Relaxed surfaces of Lu3SnSe2 (Immm)

Miller indices refer to the conventional cell with roughly a = 4.1 Å, b = 12.3 Å, c = 5.8 Å. A slab's termination, or an adsorbate's site, needn't be the most stable one. Unless it was free, the lattice is the bulk crystal's, which may come from another functional.

A (130) slab (15 Lu, 10 Se and 5 Sn atoms), relaxed in r2SCAN:
30
Lattice="5.8011 0 0 -2.9005 8.7018 0 0 0 26.8927" pbc="T T F"
Sn 0 5.828 7.203
Se 0 0.023 7.644
Se 2.901 2.827 7.646
Lu 0 2.906 7.779
Lu 2.901 5.798 7.792
Lu 0 8.68 7.879
Lu 0 5.808 10.434
Se 2.901 5.786 10.546
Lu 2.901 8.652 10.526
Sn 0 2.892 10.607
Lu 2.901 2.886 10.585
Se 0 8.678 10.598
Sn 0 0 13.446
Lu 2.901 0 13.446
Lu 2.901 5.748 13.377
Se 0 5.808 13.378
Se 2.901 2.893 13.515
Lu 0 2.954 13.516
Se 2.901 0.024 16.295
Se 0 2.916 16.347
Lu 0 5.815 16.307
Sn 2.901 5.81 16.286
Lu 0 0.05 16.367
Lu 2.901 2.894 16.458
Lu 2.901 0.022 19.014
Lu 0 2.904 19.101
Lu 2.901 5.796 19.114
Se 0 5.875 19.247
Se 2.901 8.678 19.248
Sn 2.901 2.874 19.69

A (001) slab (15 Lu, 10 Se and 5 Sn atoms), relaxed in r2SCAN:
30
Lattice="4.1131 0 0 0 12.273 0 0 0 26.8421" pbc="T T F"
Sn 2.057 6.137 7.362
Se 2.057 1.999 7.558
Se 2.057 10.274 7.558
Lu 0 0 7.781
Lu 0 4.079 7.819
Lu 0 8.194 7.819
Lu 2.057 6.137 10.46
Sn 0 0 10.562
Lu 2.057 2.084 10.555
Se 0 4.092 10.564
Se 0 8.181 10.564
Lu 2.057 10.189 10.555
Lu 0 0 13.421
Se 2.057 2.036 13.421
Lu 0 4.054 13.421
Sn 2.057 6.137 13.421
Lu 0 8.219 13.421
Se 2.057 10.237 13.421
Sn 0 0 16.28
Lu 2.057 2.084 16.288
Se 0 4.092 16.279
Se 0 8.181 16.279
Lu 2.057 10.189 16.288
Lu 2.057 6.137 16.382
Lu 0 4.079 19.023
Lu 0 8.194 19.023
Lu 0 0 19.061
Se 2.057 1.999 19.284
Se 2.057 10.274 19.284
Sn 2.057 6.137 19.48

A (150) slab (15 Lu, 10 Se and 5 Sn atoms), relaxed in r2SCAN:
30
Lattice="5.8011 0 0 -2.9005 11.9746 0 0 0 25.1376" pbc="T T F"
Se 2.899 7.957 7.55
Lu -0.002 8.15 7.731
Sn -0.002 10.958 7.987
Lu 2.897 10.621 8.597
Se -0.002 1.458 9.116
Lu 2.898 1.459 9.447
Se 2.9 4.218 9.663
Lu 0 4.129 9.832
Lu 2.9 7.061 10.261
Sn -0.001 7.038 10.354
Lu -0.002 9.943 11.047
Se 2.898 9.855 11.272
Lu 0 0.666 11.904
Se 2.9 0.673 12.055
Sn 0 3.532 12.569
Lu 2.901 3.532 12.569
Se 2.901 6.391 13.083
Lu 0 6.398 13.233
Se 0.002 9.183 13.866
Lu 2.902 9.095 14.091
Sn 0.001 0.026 14.784
Lu 2.901 0.003 14.877
Lu 0 2.935 15.305
Se 2.901 2.846 15.475
Lu 2.903 5.605 15.691
Se 0.002 5.606 16.022
Lu 0.003 8.417 16.541
Sn 2.903 8.08 17.15
Lu 2.903 10.888 17.407
Se 0.002 11.081 17.587
